Relaxed structures from a DFT study of C on O's site in Ga2O3 (C2/m)

They can include metastable forms and reference structures, such as a clean host or a free molecule. Learned potentials proposed many of the starting structures, and made any amorphous part.

A periodic cell (CGa68O101, charge -1, net moment 1 μB), relaxed in DD-r2SCAN (26.5% exact exchange):
170
Lattice="-3.3153 -4.5262 -11.2031 -1.3831 -12.0698 5.6015 -10.7797 6.0349 -5.6015" pbc="T T T"
Ga -13.397 1.521 -15.156
Ga -13.392 -1.483 -15.149
O -12.897 -4.49 -13.384
O -12.929 -1.493 -13.386
O -12.945 1.511 -13.393
Ga -10.096 -3.01 -12.845
Ga -10.091 0.007 -12.845
O -9.121 -4.523 -12.559
O -9.11 -1.502 -12.555
Ga -13.276 -6.035 -12.293
Ga -13.282 -3.015 -12.246
Ga -13.286 0.002 -12.237
O -11.421 -6.033 -11.555
O -5.34 -4.519 -11.569
O -11.416 0.007 -11.552
O -11.411 -3.004 -11.542
O -13.458 -4.527 -10.851
O -13.456 -7.544 -10.846
O -7.387 -6.018 -10.847
O -7.382 -3.016 -10.841
O -13.454 -1.508 -10.843
Ga -11.57 -10.554 -10.161
Ga -11.589 -7.538 -10.164
Ga -5.503 -6.03 -10.175
Ga -11.594 -4.523 -10.159
Ga -5.505 -3.017 -10.173
Ga -11.585 1.503 -10.156
Ga -11.584 -1.511 -10.148
O -9.695 -7.538 -9.829
O -3.606 -6.015 -9.839
O -9.695 -4.523 -9.833
O -9.689 -1.509 -9.833
O -9.688 1.5 -9.833
Ga -8.693 -9.042 -9.549
Ga -8.708 -6.03 -9.55
Ga -8.707 -3.018 -9.546
Ga -8.701 -0.007 -9.544
O -11.913 -12.06 -9.009
O -11.924 -9.048 -9.006
O -5.863 -7.525 -9.019
O -11.93 -6.032 -9.006
O -5.847 -4.524 -9.02
O -11.926 -3.018 -8.999
O -5.848 -1.512 -9.019
O -11.921 -0.001 -9.001
O -11.928 3.01 -9.008
O -8.263 -12.066 -7.78
O -8.276 -9.039 -7.779
O -8.254 -6.03 -7.788
O -8.247 -3.011 -7.79
O -8.242 -0.006 -7.788
Ga -5.403 -10.554 -7.274
Ga -5.392 -7.549 -7.263
Ga -5.389 -4.537 -7.26
Ga -5.405 -1.52 -7.255
Ga -11.473 -9.046 -7.244
Ga -11.477 -6.029 -7.242
Ga -11.482 -3.022 -7.225
Ga -11.48 0.01 -7.226
Ga -11.471 3.018 -7.245
O -4.41 -12.071 -7.009
O -10.491 -10.555 -6.954
O -4.403 -9.055 -6.972
O -10.493 -7.537 -6.953
O -4.4 -6.043 -6.975
O -10.482 -4.528 -6.961
O -4.41 -3.026 -6.976
O -10.493 -1.506 -6.96
O -10.477 1.515 -6.964
O -10.484 4.529 -6.965
Ga -8.597 -13.579 -6.639
Ga -8.593 -10.555 -6.636
Ga -8.596 -7.536 -6.632
Ga -8.586 -4.52 -6.631
Ga -2.515 -3.019 -6.64
Ga -8.596 -1.508 -6.615
Ga -8.58 1.504 -6.627
O -6.723 -13.581 -5.963
O -6.718 -10.562 -5.961
O -12.803 -9.059 -5.956
O -6.715 -7.553 -5.965
O -12.811 -6.065 -5.963
O -6.704 -4.552 -5.966
O -6.72 -1.511 -5.96
O -6.697 1.531 -5.959
O -8.726 -3.065 -5.252
O -8.722 0.049 -5.252
O -8.76 -12.069 -5.238
O -8.757 -9.058 -5.233
O -8.753 -6.055 -5.236
O -2.681 -4.53 -5.246
O -2.688 -1.527 -5.246
O -8.746 3.039 -5.236
Ga -6.889 -12.073 -4.569
Ga -6.883 -9.057 -4.568
Ga -12.97 -7.552 -4.564
Ga -6.88 -6.042 -4.569
Ga -6.895 -3.022 -4.56
Ga -6.888 0.011 -4.559
Ga -6.868 3.027 -4.563
O -4.995 -12.079 -4.266
O -5 -3.012 -4.258
C -11.146 -1.509 -4.277
O -4.992 -15.084 -4.242
O -4.989 -9.054 -4.248
O -11.073 -7.568 -4.228
O -4.986 -6.043 -4.249
O -11.083 -4.589 -4.219
O -4.994 0.005 -4.24
O -11.08 1.569 -4.223
Ga -4.004 -13.578 -3.96
Ga -4.013 -10.571 -3.976
Ga -4.002 -7.549 -3.956
Ga -4.022 -4.522 -3.97
Ga -10.115 -3.029 -3.961
Ga -4.017 -1.506 -3.957
Ga -10.112 0.009 -3.963
Ga -10.082 -9.068 -3.941
Ga -10.081 -6.063 -3.942
O -7.218 -10.564 -3.413
O -7.217 -7.55 -3.412
O -7.206 -4.539 -3.41
O -7.222 -1.505 -3.416
O -7.207 1.527 -3.408
O -3.56 -13.587 -2.196
O -3.586 -10.588 -2.215
O -9.623 -9.058 -2.182
O -3.556 -7.544 -2.195
O -9.617 -6.053 -2.18
O -3.588 -4.503 -2.213
O -9.584 -3.056 -2.178
O -3.573 -1.503 -2.194
O -3.585 1.502 -2.18
Ga -6.763 -10.564 -1.65
Ga -6.79 -1.503 -1.652
Ga -6.768 -7.545 -1.649
Ga -6.774 -4.526 -1.645
O -5.799 -12.086 -1.374
O -5.781 -9.052 -1.367
O -5.786 -6.036 -1.36
O -11.869 -4.528 -1.366
O -5.806 -3.008 -1.364
Ga -3.888 -9.073 -1.059
Ga -3.89 -6.017 -1.057
Ga -3.903 -12.079 -1.04
Ga -9.97 -7.549 -1.027
Ga -9.968 -4.531 -1.039
Ga -3.908 -3.01 -1.04
Ga -3.909 -0.001 -1.035
O -2.072 -9.158 -0.406
O -8.088 -7.539 -0.352
O -2.071 -5.927 -0.409
O -2.029 -2.985 -0.367
O -8.09 -4.536 -0.342
O -4.084 -10.6 0.341
O -4.083 -4.485 0.343
O -4.045 -7.541 0.357
O -10.135 -6.03 0.363
Ga -2.192 -10.568 1.033
Ga -2.189 -4.521 1.03
Ga -2.246 -7.545 1.106
O -6.356 -9.042 1.366
O -6.359 -6.03 1.372
Ga -5.381 -10.56 1.651
Ga -5.369 -7.536 1.654
O -2.549 -12.09 2.188
O -2.679 -9.123 2.216
O -2.679 -5.964 2.214
Ga -2.077 -12.07 3.944
Ga -2.088 -9.063 3.932

A periodic cell (CGa68O101, charge +4), relaxed in r2SCAN:
170
Lattice="-3.3555 -4.5596 -11.2827 -1.3864 -12.1589 5.6413 -10.8701 6.0794 -5.6413" pbc="T T T"
Ga -13.518 1.507 -15.282
O -13.027 -4.579 -13.509
O -13.026 -1.521 -13.511
O -13.034 1.506 -13.509
Ga -10.153 -2.997 -12.975
Ga -10.176 0.074 -12.942
O -9.191 -1.468 -12.674
O -9.203 -4.539 -12.614
Ga -13.43 -6.088 -12.373
Ga -13.401 -3.026 -12.403
Ga -13.368 -0.021 -12.338
O -5.393 -4.552 -11.666
O -11.506 -3.017 -11.682
O -11.509 0.007 -11.629
O -11.512 -6.085 -11.548
O -13.55 -4.567 -11.003
O -13.575 -7.559 -10.894
O -7.44 -6.068 -10.924
O -7.474 -3.062 -10.93
O -13.553 -1.553 -10.925
Ga -11.663 -7.729 -10.41
Ga -11.677 -4.437 -10.38
Ga -5.577 -3.055 -10.252
Ga -11.702 -10.654 -10.228
Ga -5.544 -6.075 -10.232
Ga -11.689 -1.518 -10.215
Ga -11.686 1.461 -10.21
O -9.835 -7.565 -9.854
O -3.646 -6.082 -9.924
O -9.785 -1.538 -9.896
O -9.792 1.507 -9.905
O -9.85 -4.579 -9.811
Ga -8.775 -6.073 -9.69
Ga -8.797 -9.097 -9.609
Ga -8.791 -3.048 -9.618
Ga -8.799 -0.012 -9.611
O -12.035 -12.147 -9.078
O -12.052 -9.054 -9.092
O -5.92 -4.568 -9.067
O -12.03 -3.067 -9.068
O -5.959 -1.549 -9.092
O -12.061 -0.036 -9.05
O -5.946 -7.567 -9.046
O -12.065 2.951 -9.011
O -12.24 -5.813 -8.787
C -13.14 -5.548 -7.903
O -8.33 -12.124 -7.835
O -8.314 -9.087 -7.843
O -8.584 -5.976 -7.827
O -8.334 -3.046 -7.833
O -8.317 -0.015 -7.842
Ga -5.469 -13.657 -7.273
Ga -5.485 -10.622 -7.31
Ga -11.576 -8.963 -7.31
Ga -5.416 -7.599 -7.292
Ga -10.68 -5.654 -7.311
Ga -5.327 -4.57 -7.33
Ga -11.462 -3.209 -7.292
Ga -5.513 -1.566 -7.327
Ga -11.576 -0.078 -7.282
Ga -11.56 2.985 -7.238
O -10.598 4.548 -7.07
O -4.472 -12.137 -7.004
O -10.611 -10.529 -7.029
O -4.451 -9.131 -6.982
O -10.547 -7.457 -7
O -4.393 -6.102 -7.013
O -4.426 -3.018 -6.998
O -10.586 -1.612 -6.988
O -10.586 1.455 -6.987
Ga -8.686 -13.659 -6.699
Ga -8.702 -10.614 -6.686
O -12.947 -5.893 -6.689
Ga -2.511 -3.094 -6.707
Ga -8.681 -1.502 -6.672
Ga -8.682 1.512 -6.69
Ga -8.644 -7.629 -6.64
Ga -8.396 -4.474 -6.602
O -6.817 -13.682 -6.001
O -6.793 -10.616 -5.985
O -12.912 -9.038 -5.991
O -6.779 -7.561 -6.005
O -6.644 -4.58 -5.986
O -6.79 -1.546 -5.978
O -6.798 1.525 -5.998
O -8.867 -12.144 -5.29
O -8.844 -9.097 -5.277
O -8.826 -6.024 -5.297
O -2.678 -4.554 -5.291
O -8.802 -3.07 -5.27
O -8.835 -0.017 -5.279
O -8.844 3.048 -5.3
O -2.669 -1.51 -5.192
Ga -7.017 -12.172 -4.595
Ga -6.967 -9.123 -4.583
Ga -6.88 -6.097 -4.562
Ga -6.952 0.007 -4.594
Ga -6.957 3.053 -4.605
Ga -13.071 -7.752 -4.455
Ga -6.894 -3.014 -4.538
O -11.159 -4.565 -4.433
O -5.049 -15.225 -4.296
O -5.102 -12.201 -4.291
Ga -4.151 -10.676 -4.294
O -11.176 -7.61 -4.313
O -11.166 -1.531 -4.261
O -5.017 -0.004 -4.308
O -5.041 -9.125 -4.217
O -4.984 -6.105 -4.244
O -5.003 -3.048 -4.243
O -11.179 1.523 -4.236
Ga -4.089 -13.711 -3.973
Ga -10.183 -9.138 -3.979
Ga -3.99 -7.622 -3.955
Ga -10.184 -6.09 -4.003
Ga -4.006 -4.573 -3.977
Ga -10.169 -3.05 -3.991
Ga -10.177 0.003 -3.989
Ga -10.169 3.039 -3.992
Ga -4.067 -1.524 -3.913
O -7.271 1.529 -3.452
O -7.337 -10.637 -3.448
O -7.287 -7.604 -3.43
O -7.259 -4.564 -3.446
O -7.277 -1.508 -3.406
O -3.349 -10.961 -2.52
O -3.696 -13.673 -2.172
O -9.717 -9.132 -2.214
O -3.564 -7.627 -2.169
O -9.736 -6.09 -2.239
O -3.57 -4.549 -2.196
O -9.72 -3.058 -2.21
O -3.553 -1.506 -2.175
O -3.573 1.532 -2.23
Ga -6.903 -10.618 -1.682
Ga -6.807 -7.617 -1.657
Ga -6.783 -4.576 -1.682
Ga -6.822 -1.504 -1.634
O -5.937 -12.161 -1.426
O -5.785 -9.164 -1.419
O -5.814 -6.099 -1.367
O -11.987 -4.554 -1.445
O -5.845 -3.031 -1.333
Ga -10.06 -7.614 -1.068
Ga -10.088 -4.595 -1.084
Ga -3.912 -6.047 -1.047
Ga -3.919 -3.039 -1.037
Ga -3.924 0.023 -1.046
Ga -4.208 -12.318 -0.852
Ga -3.962 -8.988 -0.897
O -2.058 -9.2 -0.398
O -8.161 -7.608 -0.375
O -8.17 -4.59 -0.417
O -2.046 -6.095 -0.339
O -2.042 -3.043 -0.323
O -4.092 -10.689 0.275
O -10.218 -6.066 0.332
O -4.094 -7.581 0.411
O -4.108 -4.538 0.37
Ga -2.21 -10.518 1.105
Ga -2.192 -7.53 1.078
Ga -2.219 -4.524 1.074
O -6.408 -9.099 1.325
O -6.443 -6.046 1.37
Ga -5.461 -10.624 1.655
Ga -5.467 -7.564 1.694
O -2.474 -12.145 2.078
O -2.579 -9.064 2.219
O -2.582 -6.044 2.213
Ga -2.102 -12.167 3.938

A periodic cell (CGa68O101), relaxed in r2SCAN:
170
Lattice="-3.3555 -4.5596 -11.2827 -1.3864 -12.1589 5.6413 -10.8701 6.0794 -5.6413" pbc="T T T"
Ga -13.53 1.512 -15.262
O -13.057 -4.568 -13.501
O -13.094 -1.544 -13.521
O -13.065 1.52 -13.49
Ga -10.188 -3.047 -12.945
Ga -10.24 -0.052 -12.893
O -9.192 -4.56 -12.657
O -9.192 -1.527 -12.636
Ga -13.432 -0.02 -12.353
Ga -13.394 -6.085 -12.331
Ga -13.407 -3.049 -12.336
O -11.615 -0.139 -11.699
O -11.516 -6.09 -11.637
O -5.394 -4.566 -11.645
O -11.528 -3.072 -11.649
O -13.56 -7.622 -10.908
O -7.448 -6.086 -10.92
O -13.575 -4.581 -10.929
O -7.443 -3.05 -10.922
O -13.604 -1.556 -10.931
C -9.749 1.521 -10.487
Ga -11.69 -10.643 -10.239
Ga -11.678 -7.608 -10.218
Ga -5.564 -6.086 -10.238
Ga -11.686 -4.572 -10.236
Ga -5.555 -3.049 -10.243
Ga -11.701 -1.539 -10.242
Ga -11.707 1.522 -10.225
O -9.772 -7.605 -9.9
O -3.657 -6.084 -9.914
O -9.777 -4.578 -9.902
O -9.792 -1.57 -9.902
Ga -8.831 0.009 -9.697
Ga -8.792 -9.129 -9.618
Ga -8.779 -6.088 -9.611
Ga -8.782 -3.058 -9.617
O -5.915 -7.611 -9.076
O -12.034 -6.093 -9.066
O -5.914 -4.567 -9.081
O -12.059 -3.059 -9.077
O -5.886 -1.534 -9.077
O -12.078 -0.023 -9.079
O -12.078 3.066 -9.078
O -11.987 -12.134 -9.033
O -11.977 -9.152 -9.024
O -8.349 -0.002 -7.903
O -8.423 -12.117 -7.825
O -8.42 -9.161 -7.822
O -8.315 -6.088 -7.837
O -8.306 -3.05 -7.845
Ga -5.409 -10.655 -7.312
Ga -5.429 -7.605 -7.307
Ga -11.572 -6.068 -7.29
Ga -5.456 -4.56 -7.308
Ga -11.577 -3.039 -7.308
Ga -5.443 -1.515 -7.301
Ga -11.583 -0.007 -7.317
Ga -11.586 3.051 -7.317
Ga -11.626 -9.064 -7.243
O -10.573 1.523 -7.121
O -4.428 -12.177 -7.024
O -4.441 -9.128 -7.031
O -10.576 -7.59 -6.986
O -4.456 -6.075 -7.021
O -10.576 -4.553 -7.012
O -4.464 -3.043 -7.01
O -10.586 -1.521 -7.015
O -10.584 4.562 -7.012
Ga -8.657 -13.679 -6.676
Ga -8.655 -7.597 -6.667
Ga -8.668 -4.558 -6.678
Ga -2.568 -3.021 -6.704
Ga -8.671 -1.512 -6.72
Ga -8.662 1.519 -6.739
Ga -8.583 -10.639 -6.603
O -10.775 -10.638 -6.424
O -13.003 -8.975 -6.052
O -6.758 -13.699 -6.015
O -6.732 -10.643 -6.001
O -6.755 -7.583 -6.005
O -12.919 -6.045 -6.002
O -6.778 -4.553 -5.994
O -6.788 -1.507 -6.009
O -6.792 1.528 -6.018
O -8.76 -12.204 -5.29
O -8.758 -9.073 -5.285
O -8.826 -6.067 -5.273
O -2.691 -4.554 -5.284
O -8.833 -3.032 -5.283
O -2.742 -1.476 -5.282
O -8.84 0.011 -5.31
O -8.832 3.049 -5.297
Ga -6.924 -12.172 -4.577
Ga -6.921 -9.099 -4.572
Ga -13.092 -7.576 -4.597
Ga -6.933 -6.065 -4.592
Ga -6.949 -3.03 -4.595
Ga -6.958 0.009 -4.607
Ga -6.949 3.043 -4.596
O -5.034 -15.209 -4.277
O -5.026 -12.155 -4.286
O -5.026 -9.117 -4.263
O -11.179 -7.547 -4.253
O -5.024 -6.065 -4.261
O -11.165 -4.543 -4.257
O -5.038 -3.033 -4.263
O -11.164 -1.519 -4.264
O -5.055 0.014 -4.261
O -11.164 1.507 -4.319
Ga -10.217 -9.127 -4.052
Ga -4.053 -13.681 -3.993
Ga -4.035 -10.637 -3.98
Ga -4.041 -7.593 -3.973
Ga -10.166 -6.06 -3.969
Ga -4.029 -4.546 -3.979
Ga -10.162 -3.032 -3.974
Ga -4.058 -1.504 -3.975
Ga -10.165 -0.002 -3.993
Ga -10.184 3.029 -4.008
O -7.277 -10.635 -3.442
O -7.271 -7.578 -3.426
O -7.296 -4.549 -3.43
O -7.304 -1.509 -3.44
O -7.306 1.531 -3.438
O -9.733 -9.116 -2.257
O -3.616 -13.658 -2.223
O -3.585 -10.632 -2.205
O -3.588 -7.594 -2.196
O -9.683 -6.076 -2.195
O -3.581 -4.553 -2.199
O -9.686 -3.047 -2.2
O -3.586 -1.512 -2.202
O -3.583 1.53 -2.205
Ga -6.831 -10.629 -1.668
Ga -6.827 -7.589 -1.652
Ga -6.833 -4.552 -1.658
Ga -6.832 -1.517 -1.666
O -5.849 -12.149 -1.374
O -5.842 -9.111 -1.368
O -11.95 -4.571 -1.379
O -5.841 -3.034 -1.37
O -5.843 -6.069 -1.347
Ga -10.058 -7.61 -1.072
Ga -3.939 -12.15 -1.046
Ga -3.933 -9.116 -1.044
Ga -3.93 -6.074 -1.045
Ga -10.047 -4.564 -1.037
Ga -3.931 -3.033 -1.046
Ga -3.927 0.005 -1.046
O -2.041 -9.109 -0.358
O -2.04 -6.078 -0.36
O -2.04 -3.043 -0.36
O -8.17 -7.606 -0.35
O -8.158 -4.563 -0.335
O -4.102 -10.62 0.358
O -4.099 -7.592 0.368
O -10.211 -6.085 0.374
O -4.098 -4.562 0.368
Ga -2.207 -10.629 1.045
Ga -2.203 -7.599 1.043
Ga -2.209 -4.566 1.043
O -6.429 -9.118 1.376
O -6.438 -6.084 1.409
Ga -5.433 -10.636 1.662
Ga -5.438 -7.6 1.661
O -2.577 -12.138 2.208
O -2.568 -9.11 2.208
O -2.561 -6.084 2.208
Ga -2.091 -12.158 3.974
Ga -2.07 -9.133 3.972

A periodic cell (CGa68O101, charge -1, net moment 1 μB), relaxed in r2SCAN:
170
Lattice="-3.3555 -4.5596 -11.2827 -1.3864 -12.1589 5.6413 -10.8701 6.0794 -5.6413" pbc="T T T"
Ga -13.516 -1.494 -15.255
Ga -13.52 1.532 -15.261
O -13.006 -4.523 -13.48
O -13.038 -1.505 -13.482
O -13.053 1.522 -13.487
Ga -10.191 -3.032 -12.939
Ga -10.185 0.007 -12.939
O -9.208 -4.557 -12.651
O -9.197 -1.513 -12.646
Ga -13.394 -6.08 -12.382
Ga -13.401 -3.038 -12.335
Ga -13.405 0.002 -12.326
O -11.523 -6.078 -11.635
O -5.396 -4.553 -11.649
O -11.514 -3.027 -11.623
O -11.519 0.006 -11.633
O -13.574 -7.599 -10.926
O -7.458 -6.063 -10.926
O -13.576 -4.561 -10.931
O -7.454 -3.038 -10.92
O -13.572 -1.52 -10.923
Ga -11.672 -10.632 -10.232
Ga -11.691 -7.594 -10.235
Ga -5.559 -6.074 -10.246
Ga -11.696 -4.557 -10.23
Ga -5.56 -3.039 -10.244
Ga -11.687 -1.522 -10.221
Ga -11.687 1.514 -10.227
O -9.782 -7.593 -9.897
O -3.647 -6.059 -9.907
O -9.783 -4.557 -9.901
O -9.777 -1.52 -9.9
O -9.775 1.51 -9.901
Ga -8.773 -9.109 -9.615
Ga -8.788 -6.075 -9.615
Ga -8.786 -3.04 -9.611
Ga -8.78 -0.007 -9.609
O -12.026 -12.149 -9.074
O -12.036 -9.115 -9.071
O -5.929 -7.58 -9.083
O -12.042 -6.077 -9.071
O -5.913 -4.556 -9.084
O -12.038 -3.04 -9.064
O -5.913 -1.523 -9.084
O -12.034 -0.002 -9.066
O -12.041 3.032 -9.073
O -8.327 -12.155 -7.834
O -8.341 -9.105 -7.833
O -8.319 -6.074 -7.842
O -8.313 -3.033 -7.844
O -8.308 -0.006 -7.842
Ga -5.455 -10.632 -7.33
Ga -11.571 -9.113 -7.298
Ga -5.443 -7.604 -7.317
Ga -11.575 -6.073 -7.296
Ga -5.441 -4.57 -7.313
Ga -11.581 -3.045 -7.28
Ga -5.456 -1.531 -7.309
Ga -11.579 0.011 -7.281
Ga -11.568 3.041 -7.298
O -4.453 -12.16 -7.064
O -10.581 -10.633 -7.006
O -4.446 -9.121 -7.024
O -10.583 -7.593 -7.005
O -4.443 -6.087 -7.026
O -10.573 -4.561 -7.012
O -4.453 -3.048 -7.028
O -10.586 -1.518 -7.005
O -10.567 1.526 -7.016
O -10.574 4.562 -7.016
Ga -8.672 -13.68 -6.687
Ga -8.668 -10.633 -6.684
Ga -8.672 -7.591 -6.68
Ga -8.662 -4.553 -6.679
Ga -2.543 -3.042 -6.688
Ga -8.67 -1.519 -6.662
Ga -8.656 1.515 -6.674
O -6.781 -13.681 -6.003
O -6.777 -10.64 -6.001
O -12.909 -9.125 -5.996
O -6.774 -7.608 -6.005
O -12.917 -6.109 -6.003
O -6.764 -4.585 -6.005
O -6.778 -1.522 -5.999
O -6.756 1.542 -5.999
O -8.835 -12.158 -5.277
O -8.832 -9.125 -5.273
O -8.828 -6.099 -5.275
O -2.709 -4.563 -5.286
O -8.802 -3.086 -5.29
O -2.716 -1.538 -5.286
O -8.799 0.047 -5.29
O -8.821 3.06 -5.276
Ga -6.947 -12.162 -4.601
Ga -6.941 -9.124 -4.599
Ga -13.076 -7.609 -4.595
Ga -6.939 -6.086 -4.6
Ga -6.955 -3.044 -4.591
Ga -6.947 0.011 -4.59
Ga -6.926 3.049 -4.594
O -5.036 -15.195 -4.27
O -5.038 -12.168 -4.295
O -5.033 -9.121 -4.275
O -11.164 -7.625 -4.256
O -5.03 -6.088 -4.277
O -5.044 -3.035 -4.286
C -11.238 -1.52 -4.303
O -5.038 0.005 -4.268
O -11.171 1.581 -4.251
O -11.174 -4.623 -4.248
Ga -4.039 -13.678 -3.987
Ga -4.048 -10.649 -4.002
Ga -10.165 -9.135 -3.967
Ga -4.038 -7.604 -3.981
Ga -10.165 -6.108 -3.968
Ga -4.058 -4.555 -3.996
Ga -10.205 -3.048 -3.988
Ga -4.053 -1.517 -3.983
Ga -10.202 0.006 -3.99
O -7.287 -10.642 -3.437
O -7.286 -7.606 -3.436
O -7.275 -4.573 -3.435
O -7.29 -1.516 -3.441
O -7.276 1.539 -3.433
O -3.581 -13.687 -2.211
O -3.606 -10.666 -2.23
O -9.692 -9.125 -2.196
O -3.576 -7.6 -2.21
O -9.685 -6.097 -2.195
O -3.608 -4.537 -2.227
O -9.653 -3.078 -2.195
O -3.594 -1.515 -2.209
O -3.606 1.513 -2.195
Ga -6.817 -10.642 -1.664
Ga -6.821 -7.6 -1.662
Ga -6.828 -4.559 -1.659
Ga -6.844 -1.514 -1.667
O -5.845 -12.175 -1.386
O -5.827 -9.119 -1.379
O -5.832 -6.08 -1.372
O -11.963 -4.561 -1.378
O -5.852 -3.031 -1.376
Ga -3.918 -9.139 -1.067
Ga -3.921 -6.062 -1.065
Ga -3.935 -12.169 -1.049
Ga -10.048 -7.604 -1.036
Ga -10.046 -4.563 -1.049
Ga -3.939 -3.033 -1.049
Ga -3.941 -0.001 -1.043
O -2.086 -9.221 -0.405
O -8.15 -7.595 -0.353
O -2.085 -5.975 -0.408
O -2.045 -3.009 -0.367
O -8.151 -4.57 -0.342
O -4.115 -10.676 0.341
O -4.114 -4.52 0.343
O -4.074 -7.596 0.357
O -10.213 -6.075 0.363
Ga -2.207 -10.648 1.042
Ga -2.205 -4.552 1.039
Ga -2.255 -7.6 1.11
O -6.402 -9.108 1.378
O -6.406 -6.075 1.384
Ga -5.42 -10.637 1.664
Ga -5.406 -7.592 1.668
O -2.576 -12.18 2.204
O -2.704 -9.191 2.23
O -2.704 -6.007 2.228
Ga -2.088 -12.159 3.97
Ga -2.1 -9.13 3.955
